Relaxed crystal structures

Fe6GeSi (P4/mmm), relaxed in r2SCAN:
{"group": "P4/mmm", "cell": {"a": 3.845, "c": 6.302}, "sites": [["Fe", "1a", 0, 0, 0], ["Fe", "1d", 0.5, 0.5, 0.5], ["Fe", "4i", 0, 0.5, 0.2433], ["Ge", "1b", 0, 0, 0.5], ["Si", "1c", 0.5, 0.5, 0]]}

Fe6PbSi (P4/mmm), relaxed in r2SCAN:
{"group": "P4/mmm", "cell": {"a": 3.869, "c": 7.016}, "sites": [["Fe", "1a", 0, 0, 0], ["Fe", "1d", 0.5, 0.5, 0.5], ["Fe", "4i", 0, 0.5, 0.2233], ["Pb", "1b", 0, 0, 0.5], ["Si", "1c", 0.5, 0.5, 0]]}

Fe6PbGe (P4/mmm), relaxed in r2SCAN:
{"group": "P4/mmm", "cell": {"a": 3.881, "c": 7.191}, "sites": [["Fe", "1a", 0, 0, 0], ["Fe", "1d", 0.5, 0.5, 0.5], ["Fe", "4i", 0, 0.5, 0.2287], ["Pb", "1b", 0, 0, 0.5], ["Ge", "1c", 0.5, 0.5, 0]]}

Fe6SnGe (P4/mmm), relaxed in r2SCAN:
{"group": "P4/mmm", "cell": {"a": 3.879, "c": 6.957}, "sites": [["Fe", "1a", 0, 0, 0], ["Fe", "1d", 0.5, 0.5, 0.5], ["Fe", "4i", 0, 0.5, 0.2348], ["Sn", "1b", 0, 0, 0.5], ["Ge", "1c", 0.5, 0.5, 0]]}
